Relaxed surfaces of LaCoSb2 (P4/nmm)

Miller indices refer to the conventional cell with roughly a = 4.4 Å, c = 10.0 Å. A slab's termination, or an adsorbate's site, needn't be the most stable one. Unless it was free, the lattice is the bulk crystal's, which may come from another functional.

A (101) slab with N added as an adsorbate (24 Co, 24 La, 1 N and 48 Sb atoms, net moment 0.9 μB), relaxed in RPBE with the first 52 atoms held:
97
Lattice="11.9668 0 0 -5.3169 16.5634 0 0 0 26.9087" pbc="T T F"
Sb 7.056 0.782 6.523
Sb 8.714 4.943 6.524
Sb -1.586 9.064 6.523
Sb 0.072 13.225 6.524
Sb 2.507 2.619 7.044
Sb 4.169 6.755 7.048
Sb 5.832 10.901 7.044
Sb -4.473 15.037 7.048
Co 8.469 2.632 7.485
Co -1.755 6.731 7.451
Co -0.173 10.913 7.485
Co 1.57 15.012 7.451
La 5.932 3.631 8.063
La -0.497 3.822 8.098
La 7.604 7.786 8.096
La 1.167 7.964 8.112
La -2.709 11.913 8.063
La 2.828 12.104 8.098
La -1.037 16.068 8.096
La 4.492 16.246 8.112
Sb 1.14 0.762 8.888
Sb 2.802 4.898 8.891
Sb 4.465 9.044 8.888
Sb 6.127 13.18 8.891
Co 7.103 0.755 9.145
Co -1.539 9.037 9.145
Co 8.754 4.921 9.152
Co 0.112 13.203 9.152
Sb 9.011 2.406 9.892
Sb -1.285 6.541 9.877
Sb 0.37 10.688 9.892
Sb 2.04 14.823 9.877
Sb 5.116 1.569 10.607
Sb 6.745 5.705 10.569
Sb 8.441 9.851 10.607
Sb -1.897 13.987 10.569
Co 8.643 7.324 11.206
Co 0.002 15.606 11.206
Co 7.002 3.234 11.272
Sb 0.909 3.251 11.262
Sb 2.578 7.395 11.265
Co -1.64 11.515 11.272
Sb 4.234 11.533 11.262
Sb 5.903 15.676 11.265
La 2.456 0.229 12.108
La 4.117 4.36 12.109
La 5.781 8.511 12.108
La 7.442 12.641 12.109
La 8.178 0.329 12.301
La 9.841 4.48 12.299
La -0.464 8.61 12.301
La 1.2 12.762 12.299
Sb 11.383 1.445 13.147
Co 6.944 5.608 13.144
Co -1.703 13.905 13.139
Co 5.312 1.519 13.2
Sb 1.088 5.585 13.153
Sb 2.746 9.729 13.153
Co 8.703 9.761 13.175
Sb 4.411 13.862 13.151
Sb 7.213 3.132 13.831
Sb 8.854 7.243 13.798
Sb -1.424 11.434 13.836
Sb 0.192 15.561 13.792
Sb 3.274 2.309 14.523
Sb 4.96 6.465 14.554
Sb 6.739 10.53 14.558
Sb -3.719 14.697 14.555
Co 5.208 3.936 15.242
Co -1.797 16.379 15.237
Co 6.907 8.062 15.299
Co -3.403 12.204 15.281
Sb -0.778 3.923 15.506
Sb 0.884 8.055 15.516
Sb 2.388 12.281 15.472
Sb 4.14 16.381 15.523
La 0.818 0.885 16.294
La 6.347 1.05 16.3
La 2.491 4.988 16.321
La 8.083 5.134 16.318
La -2.18 9.288 16.257
La -0.605 13.545 16.328
La 4.139 9.373 16.488
La 5.636 13.145 16.501
Co 5.568 6.208 16.941
Co 3.696 2.142 16.958
Co -3.137 14.447 16.951
Co 6.948 10.423 17.144
Sb 1.023 10.408 17.323
Sb 2.677 14.567 17.341
Sb 9.783 2.093 17.36
Sb -0.512 6.215 17.352
N 5.28 11.1 17.373
Sb 5.254 3.892 17.881
Sb 7.088 7.975 17.878
Sb -3.255 12.105 17.864
Sb -1.761 16.356 17.878

A (101) slab with N added as an adsorbate (24 Co, 24 La, 1 N and 48 Sb atoms, net moment 1.1 μB), relaxed in RPBE with the first 52 atoms held:
97
Lattice="11.9668 0 0 -5.3169 16.5634 0 0 0 26.9087" pbc="T T F"
Sb 7.056 0.782 6.523
Sb 8.714 4.943 6.524
Sb -1.586 9.064 6.523
Sb 0.072 13.225 6.524
Sb 2.507 2.619 7.044
Sb 4.169 6.755 7.048
Sb 5.832 10.901 7.044
Sb -4.473 15.037 7.048
Co 8.469 2.632 7.485
Co -1.755 6.731 7.451
Co -0.173 10.913 7.485
Co 1.57 15.012 7.451
La 5.932 3.631 8.063
La -0.497 3.822 8.098
La 7.604 7.786 8.096
La 1.167 7.964 8.112
La -2.709 11.913 8.063
La 2.828 12.104 8.098
La -1.037 16.068 8.096
La 4.492 16.246 8.112
Sb 1.14 0.762 8.888
Sb 2.802 4.898 8.891
Sb 4.465 9.044 8.888
Sb 6.127 13.18 8.891
Co 7.103 0.755 9.145
Co -1.539 9.037 9.145
Co 8.754 4.921 9.152
Co 0.112 13.203 9.152
Sb 9.011 2.406 9.892
Sb -1.285 6.541 9.877
Sb 0.37 10.688 9.892
Sb 2.04 14.823 9.877
Sb 5.116 1.569 10.607
Sb 6.745 5.705 10.569
Sb 8.441 9.851 10.607
Sb -1.897 13.987 10.569
Co 8.643 7.324 11.206
Co 0.002 15.606 11.206
Co 7.002 3.234 11.272
Sb 0.909 3.251 11.262
Sb 2.578 7.395 11.265
Co -1.64 11.515 11.272
Sb 4.234 11.533 11.262
Sb 5.903 15.676 11.265
La 2.456 0.229 12.108
La 4.117 4.36 12.109
La 5.781 8.511 12.108
La 7.442 12.641 12.109
La 8.178 0.329 12.301
La 9.841 4.48 12.299
La -0.464 8.61 12.301
La 1.2 12.762 12.299
Co 6.942 5.618 13.142
Sb 2.75 9.729 13.131
Co -1.671 13.879 13.14
Sb 4.408 13.863 13.145
Sb 11.377 1.439 13.152
Co 5.314 1.518 13.201
Sb 1.08 5.587 13.159
Co 8.64 9.793 13.214
Sb 7.207 3.137 13.833
Sb 8.842 7.267 13.805
Sb -1.42 11.41 13.841
Sb 0.202 15.562 13.795
Sb 3.266 2.297 14.519
Sb 4.936 6.446 14.539
Sb 6.606 10.594 14.534
Sb -3.682 14.711 14.508
Co 5.186 3.917 15.239
Co 6.893 8.079 15.322
Co -3.414 12.188 15.266
Co -1.784 16.373 15.259
Sb -0.81 3.934 15.517
Sb 0.802 8.043 15.524
Sb 2.5 12.222 15.515
Sb 4.178 16.365 15.515
La 0.825 0.875 16.313
La 6.365 1.053 16.298
La 2.461 4.978 16.317
La 8.022 5.161 16.332
La -2.323 9.363 16.315
La 5.83 13.299 16.329
La -0.58 13.515 16.306
La 4.094 9.167 16.418
Co 5.642 6.144 16.893
Co -3.181 14.545 16.914
Co 3.705 2.122 16.95
Co 6.91 10.634 17.03
Sb 1.037 10.375 17.325
Sb 9.788 2.075 17.367
Sb -0.545 6.214 17.384
Sb 2.794 14.509 17.351
Sb 5.25 3.862 17.874
N 5.673 9.809 17.948
Sb -3.29 12.234 17.875
Sb -1.737 16.351 17.886
Sb 6.922 8.006 17.988

A (101) slab with O added as an adsorbate (24 Co, 24 La, 1 O and 48 Sb atoms, net moment 0.4 μB), relaxed in RPBE with the first 52 atoms held:
97
Lattice="11.9668 0 0 -5.3169 16.5634 0 0 0 26.9087" pbc="T T F"
Sb 7.056 0.782 6.523
Sb 8.714 4.943 6.524
Sb -1.586 9.064 6.523
Sb 0.072 13.225 6.524
Sb 2.507 2.619 7.044
Sb 4.169 6.755 7.048
Sb 5.832 10.901 7.044
Sb -4.473 15.037 7.048
Co 8.469 2.632 7.485
Co -1.755 6.731 7.451
Co -0.173 10.913 7.485
Co 1.57 15.012 7.451
La 5.932 3.631 8.063
La -0.497 3.822 8.098
La 7.604 7.786 8.096
La 1.167 7.964 8.112
La -2.709 11.913 8.063
La 2.828 12.104 8.098
La -1.037 16.068 8.096
La 4.492 16.246 8.112
Sb 1.14 0.762 8.888
Sb 2.802 4.898 8.891
Sb 4.465 9.044 8.888
Sb 6.127 13.18 8.891
Co 7.103 0.755 9.145
Co -1.539 9.037 9.145
Co 8.754 4.921 9.152
Co 0.112 13.203 9.152
Sb 9.011 2.406 9.892
Sb -1.285 6.541 9.877
Sb 0.37 10.688 9.892
Sb 2.04 14.823 9.877
Sb 5.116 1.569 10.607
Sb 6.745 5.705 10.569
Sb 8.441 9.851 10.607
Sb -1.897 13.987 10.569
Co 8.643 7.324 11.206
Co 0.002 15.606 11.206
Co 7.002 3.234 11.272
Sb 0.909 3.251 11.262
Sb 2.578 7.395 11.265
Co -1.64 11.515 11.272
Sb 4.234 11.533 11.262
Sb 5.903 15.676 11.265
La 2.456 0.229 12.108
La 4.117 4.36 12.109
La 5.781 8.511 12.108
La 7.442 12.641 12.109
La 8.178 0.329 12.301
La 9.841 4.48 12.299
La -0.464 8.61 12.301
La 1.2 12.762 12.299
Sb 11.382 1.446 13.144
Co 6.952 5.603 13.139
Co -1.704 13.905 13.143
Co 5.321 1.521 13.192
Sb 1.086 5.582 13.153
Sb 2.75 9.725 13.153
Co 8.697 9.767 13.183
Sb 4.418 13.863 13.151
Sb 7.215 3.134 13.835
Sb 8.85 7.248 13.803
Sb -1.425 11.438 13.836
Sb 0.19 15.564 13.791
Sb 3.274 2.299 14.518
Sb -3.721 14.707 14.538
Sb 4.962 6.454 14.552
Sb 6.734 10.534 14.559
Co 5.207 3.914 15.242
Co -1.801 16.366 15.242
Co 6.891 8.058 15.291
Co -3.406 12.227 15.284
Sb -0.778 3.936 15.512
Sb 0.905 8.069 15.518
Sb 2.389 12.281 15.457
Sb 4.157 16.364 15.524
La 0.823 0.891 16.294
La 6.352 1.055 16.308
La 2.506 4.994 16.323
La 8.076 5.152 16.334
La -2.205 9.313 16.267
La -0.599 13.543 16.324
La 4.199 9.401 16.506
La 5.663 13.101 16.52
Co 3.728 2.145 16.947
Co 5.551 6.217 16.942
Co -3.178 14.489 16.943
Co 7.029 10.412 17.107
Sb 1.053 10.414 17.324
Sb 2.698 14.547 17.34
Sb 9.789 2.087 17.355
Sb -0.499 6.227 17.351
O 5.192 11.149 17.434
Sb 5.281 3.897 17.876
Sb 7.075 7.985 17.882
Sb -3.249 12.146 17.878
Sb -1.763 16.368 17.876

A (101) slab (24 Co, 24 La and 48 Sb atoms), relaxed in RPBE with the first 52 atoms held:
96
Lattice="11.9668 0 0 -5.3169 16.5634 0 0 0 26.9087" pbc="T T F"
Sb 7.056 0.782 6.523
Sb 8.714 4.943 6.524
Sb -1.586 9.064 6.523
Sb 0.072 13.225 6.524
Sb 2.507 2.619 7.044
Sb 4.169 6.755 7.048
Sb 5.832 10.901 7.044
Sb -4.473 15.037 7.048
Co 8.469 2.632 7.485
Co -1.755 6.731 7.451
Co -0.173 10.913 7.485
Co 1.57 15.012 7.451
La 5.932 3.631 8.063
La -0.497 3.822 8.098
La 7.604 7.786 8.096
La 1.167 7.964 8.112
La -2.709 11.913 8.063
La 2.828 12.104 8.098
La -1.037 16.068 8.096
La 4.492 16.246 8.112
Sb 1.14 0.762 8.888
Sb 2.802 4.898 8.891
Sb 4.465 9.044 8.888
Sb 6.127 13.18 8.891
Co 7.103 0.755 9.145
Co -1.539 9.037 9.145
Co 8.754 4.921 9.152
Co 0.112 13.203 9.152
Sb 9.011 2.406 9.892
Sb -1.285 6.541 9.877
Sb 0.37 10.688 9.892
Sb 2.04 14.823 9.877
Sb 5.116 1.569 10.607
Sb 6.745 5.705 10.569
Sb 8.441 9.851 10.607
Sb -1.897 13.987 10.569
Co 8.643 7.324 11.206
Co 0.002 15.606 11.206
Co 7.002 3.234 11.272
Sb 0.909 3.251 11.262
Sb 2.578 7.395 11.265
Co -1.64 11.515 11.272
Sb 4.234 11.533 11.262
Sb 5.903 15.676 11.265
La 2.456 0.229 12.108
La 4.117 4.36 12.109
La 5.781 8.511 12.108
La 7.442 12.641 12.109
La 8.178 0.329 12.301
La 9.841 4.48 12.299
La -0.464 8.61 12.301
La 1.2 12.762 12.299
Sb 11.38 1.445 13.148
Sb 1.082 5.582 13.148
Co 6.96 5.605 13.137
Sb 2.739 9.721 13.146
Co -1.682 13.885 13.138
Sb 4.408 13.864 13.146
Co 5.316 1.513 13.204
Co 8.64 9.793 13.2
Sb 7.215 3.134 13.84
Sb 8.845 7.269 13.805
Sb -1.429 11.415 13.841
Sb 0.206 15.549 13.802
Sb 3.275 2.297 14.529
Sb 4.948 6.43 14.513
Sb 6.606 10.58 14.533
Sb -3.692 14.717 14.514
Co 5.207 3.913 15.257
Co 6.855 8.082 15.265
Co -3.433 12.207 15.261
Co -1.778 16.364 15.26
Sb -0.804 3.938 15.518
Sb 0.851 8.073 15.514
Sb 2.524 12.219 15.511
Sb 4.187 16.356 15.51
La 0.832 0.875 16.295
La 6.362 1.046 16.314
La 2.497 5.009 16.309
La 8.029 5.208 16.346
La 4.155 9.154 16.3
La -2.288 9.337 16.311
La 5.813 13.296 16.313
La -0.609 13.491 16.348
Co 5.497 6.204 16.919
Co -3.133 14.483 16.918
Co 3.745 2.111 16.954
Co 7.075 10.39 16.959
Sb 9.794 2.074 17.356
Sb -0.506 6.221 17.364
Sb 1.15 10.357 17.353
Sb 2.814 14.502 17.356
Sb 5.256 3.89 17.88
Sb 6.905 8.056 17.887
Sb -3.396 12.177 17.889
Sb -1.729 16.339 17.88

A (101) slab with C added as an adsorbate (1 C, 24 Co, 24 La and 48 Sb atoms, net moment 0.7 μB), relaxed in RPBE with the first 52 atoms held:
97
Lattice="11.9668 0 0 -5.3169 16.5634 0 0 0 26.9087" pbc="T T F"
Sb 7.056 0.782 6.523
Sb 8.714 4.943 6.524
Sb -1.586 9.064 6.523
Sb 0.072 13.225 6.524
Sb 2.507 2.619 7.044
Sb 4.169 6.755 7.048
Sb 5.832 10.901 7.044
Sb -4.473 15.037 7.048
Co 8.469 2.632 7.485
Co -1.755 6.731 7.451
Co -0.173 10.913 7.485
Co 1.57 15.012 7.451
La 5.932 3.631 8.063
La -0.497 3.822 8.098
La 7.604 7.786 8.096
La 1.167 7.964 8.112
La -2.709 11.913 8.063
La 2.828 12.104 8.098
La -1.037 16.068 8.096
La 4.492 16.246 8.112
Sb 1.14 0.762 8.888
Sb 2.802 4.898 8.891
Sb 4.465 9.044 8.888
Sb 6.127 13.18 8.891
Co 7.103 0.755 9.145
Co -1.539 9.037 9.145
Co 8.754 4.921 9.152
Co 0.112 13.203 9.152
Sb 9.011 2.406 9.892
Sb -1.285 6.541 9.877
Sb 0.37 10.688 9.892
Sb 2.04 14.823 9.877
Sb 5.116 1.569 10.607
Sb 6.745 5.705 10.569
Sb 8.441 9.851 10.607
Sb -1.897 13.987 10.569
Co 8.643 7.324 11.206
Co 0.002 15.606 11.206
Co 7.002 3.234 11.272
Sb 0.909 3.251 11.262
Sb 2.578 7.395 11.265
Co -1.64 11.515 11.272
Sb 4.234 11.533 11.262
Sb 5.903 15.676 11.265
La 2.456 0.229 12.108
La 4.117 4.36 12.109
La 5.781 8.511 12.108
La 7.442 12.641 12.109
La 8.178 0.329 12.301
La 9.841 4.48 12.299
La -0.464 8.61 12.301
La 1.2 12.762 12.299
Sb 11.384 1.444 13.134
Co 6.963 5.592 13.141
Sb 2.736 9.726 13.144
Co -1.693 13.886 13.134
Co 5.316 1.519 13.217
Sb 1.086 5.582 13.158
Co 8.642 9.797 13.201
Sb 4.405 13.866 13.154
Sb 7.235 3.124 13.837
Sb 8.841 7.275 13.793
Sb -1.426 11.41 13.834
Sb 0.181 15.557 13.811
Sb 3.277 2.319 14.527
Sb 4.953 6.436 14.5
Sb 6.593 10.572 14.519
Sb -3.682 14.721 14.539
Co 5.249 3.934 15.232
Co -3.448 12.181 15.237
Co 6.861 8.083 15.263
Co -1.765 16.397 15.348
Sb -0.82 3.936 15.508
Sb 0.86 8.059 15.512
Sb 2.524 12.205 15.513
Sb 4.143 16.328 15.515
La 0.726 0.861 16.338
La 6.335 1.066 16.33
La 8.067 5.223 16.308
La 4.153 9.152 16.307
La -2.273 9.318 16.299
La 5.808 13.26 16.314
La -0.612 13.452 16.337
La 2.519 4.991 16.361
Co 5.458 6.254 16.902
Co 7.047 10.386 16.947
Co -3.033 14.412 16.9
Co 3.672 2.319 17.004
Sb 9.701 2.092 17.328
Sb -0.518 6.212 17.358
Sb 1.143 10.345 17.353
Sb 2.809 14.481 17.371
C 2.436 1.616 17.923
Sb 5.391 3.941 17.864
Sb 6.898 8.057 17.886
Sb -3.377 12.126 17.872
Sb -1.707 16.256 17.993

A (101) slab with C added as an adsorbate (1 C, 24 Co, 24 La and 48 Sb atoms, net moment 0.3 μB), relaxed in RPBE with the first 52 atoms held:
97
Lattice="11.9668 0 0 -5.3169 16.5634 0 0 0 26.9087" pbc="T T F"
Sb 7.056 0.782 6.523
Sb 8.714 4.943 6.524
Sb -1.586 9.064 6.523
Sb 0.072 13.225 6.524
Sb 2.507 2.619 7.044
Sb 4.169 6.755 7.048
Sb 5.832 10.901 7.044
Sb -4.473 15.037 7.048
Co 8.469 2.632 7.485
Co -1.755 6.731 7.451
Co -0.173 10.913 7.485
Co 1.57 15.012 7.451
La 5.932 3.631 8.063
La -0.497 3.822 8.098
La 7.604 7.786 8.096
La 1.167 7.964 8.112
La -2.709 11.913 8.063
La 2.828 12.104 8.098
La -1.037 16.068 8.096
La 4.492 16.246 8.112
Sb 1.14 0.762 8.888
Sb 2.802 4.898 8.891
Sb 4.465 9.044 8.888
Sb 6.127 13.18 8.891
Co 7.103 0.755 9.145
Co -1.539 9.037 9.145
Co 8.754 4.921 9.152
Co 0.112 13.203 9.152
Sb 9.011 2.406 9.892
Sb -1.285 6.541 9.877
Sb 0.37 10.688 9.892
Sb 2.04 14.823 9.877
Sb 5.116 1.569 10.607
Sb 6.745 5.705 10.569
Sb 8.441 9.851 10.607
Sb -1.897 13.987 10.569
Co 8.643 7.324 11.206
Co 0.002 15.606 11.206
Co 7.002 3.234 11.272
Sb 0.909 3.251 11.262
Sb 2.578 7.395 11.265
Co -1.64 11.515 11.272
Sb 4.234 11.533 11.262
Sb 5.903 15.676 11.265
La 2.456 0.229 12.108
La 4.117 4.36 12.109
La 5.781 8.511 12.108
La 7.442 12.641 12.109
La 8.178 0.329 12.301
La 9.841 4.48 12.299
La -0.464 8.61 12.301
La 1.2 12.762 12.299
Sb 11.377 1.448 13.145
Sb 1.076 5.587 13.145
Co 6.943 5.613 13.142
Sb 2.739 9.725 13.148
Co -1.694 13.889 13.141
Co 5.329 1.497 13.211
Co 8.644 9.796 13.198
Sb 4.412 13.868 13.154
Sb 7.223 3.138 13.831
Sb 8.84 7.275 13.795
Sb -1.425 11.413 13.834
Sb 0.214 15.533 13.796
Sb 4.933 6.418 14.547
Sb 6.609 10.58 14.528
Sb -3.678 14.737 14.549
Sb 3.323 2.284 14.572
Co -3.433 12.215 15.249
Co 5.239 3.898 15.28
Co 6.844 8.083 15.253
Co -1.734 16.365 15.298
Sb -0.876 3.974 15.472
Sb 0.826 8.108 15.52
Sb 2.54 12.207 15.508
Sb 4.218 16.321 15.502
La 6.511 0.984 16.23
La 0.761 0.948 16.331
La 2.365 5.018 16.342
La 8.045 5.241 16.321
La 4.148 9.172 16.29
La -2.298 9.336 16.305
La 5.816 13.262 16.311
La -0.577 13.439 16.323
Co 5.523 6.142 16.941
Co -3.049 14.494 16.937
Co 7.039 10.406 16.962
Co 3.629 2.148 17.136
Sb 9.723 2.099 17.316
Sb -0.601 6.26 17.337
C 2.111 2.768 17.408
Sb 1.147 10.378 17.366
Sb 2.824 14.495 17.355
Sb 5.38 3.812 17.872
Sb 6.882 8.059 17.882
Sb -3.395 12.178 17.883
Sb -1.57 16.29 17.882

A (101) slab with CH3 added as an adsorbate (1 C, 24 Co, 3 H, 24 La and 48 Sb atoms, net moment 0.5 μB), relaxed in RPBE with the first 52 atoms held:
100
Lattice="11.9668 0 0 -5.3169 16.5634 0 0 0 26.9087" pbc="T T F"
Sb 7.056 0.782 6.523
Sb 8.714 4.943 6.524
Sb -1.586 9.064 6.523
Sb 0.072 13.225 6.524
Sb 2.507 2.619 7.044
Sb 4.169 6.755 7.048
Sb 5.832 10.901 7.044
Sb -4.473 15.037 7.048
Co 8.469 2.632 7.485
Co -1.755 6.731 7.451
Co -0.173 10.913 7.485
Co 1.57 15.012 7.451
La 5.932 3.631 8.063
La -0.497 3.822 8.098
La 7.604 7.786 8.096
La 1.167 7.964 8.112
La -2.709 11.913 8.063
La 2.828 12.104 8.098
La -1.037 16.068 8.096
La 4.492 16.246 8.112
Sb 1.14 0.762 8.888
Sb 2.802 4.898 8.891
Sb 4.465 9.044 8.888
Sb 6.127 13.18 8.891
Co 7.103 0.755 9.145
Co -1.539 9.037 9.145
Co 8.754 4.921 9.152
Co 0.112 13.203 9.152
Sb 9.011 2.406 9.892
Sb -1.285 6.541 9.877
Sb 0.37 10.688 9.892
Sb 2.04 14.823 9.877
Sb 5.116 1.569 10.607
Sb 6.745 5.705 10.569
Sb 8.441 9.851 10.607
Sb -1.897 13.987 10.569
Co 8.643 7.324 11.206
Co 0.002 15.606 11.206
Co 7.002 3.234 11.272
Sb 0.909 3.251 11.262
Sb 2.578 7.395 11.265
Co -1.64 11.515 11.272
Sb 4.234 11.533 11.262
Sb 5.903 15.676 11.265
La 2.456 0.229 12.108
La 4.117 4.36 12.109
La 5.781 8.511 12.108
La 7.442 12.641 12.109
La 8.178 0.329 12.301
La 9.841 4.48 12.299
La -0.464 8.61 12.301
La 1.2 12.762 12.299
Sb 11.38 1.447 13.144
Sb 1.083 5.584 13.147
Co 6.951 5.606 13.137
Co -1.694 13.896 13.138
Co 5.317 1.516 13.199
Sb 2.741 9.729 13.152
Co 8.648 9.785 13.212
Sb 4.405 13.861 13.152
Sb 7.216 3.134 13.836
Sb 8.849 7.261 13.801
Sb -1.432 11.421 13.837
Sb 0.199 15.556 13.796
Sb 3.278 2.297 14.529
Sb 4.952 6.445 14.531
Sb -3.709 14.71 14.53
Sb 6.623 10.569 14.559
Co 5.206 3.922 15.251
Co 6.88 8.091 15.263
Co -3.439 12.19 15.256
Co -1.794 16.362 15.257
Sb -0.796 3.937 15.516
Sb 0.885 8.061 15.502
Sb 2.488 12.233 15.506
Sb 4.174 16.363 15.511
La 0.825 0.893 16.289
La 6.346 1.054 16.309
La 2.487 4.993 16.308
La 8.05 5.175 16.335
La -2.237 9.314 16.284
La -0.593 13.508 16.332
La 4.158 9.22 16.367
La 5.766 13.248 16.376
Co 5.561 6.205 16.917
Co -3.112 14.442 16.919
Co 3.738 2.116 16.958
Co 6.746 10.508 17.077
Sb 1.082 10.36 17.332
Sb 2.766 14.541 17.346
Sb 9.789 2.08 17.357
Sb -0.507 6.231 17.353
Sb 7.003 8.051 17.829
Sb -3.326 12.104 17.821
Sb 5.253 3.899 17.879
Sb -1.751 16.338 17.878
C 5.272 11.108 18.377
H 4.296 10.567 18.484
H 4.915 12.167 18.469
H 5.772 10.922 19.339
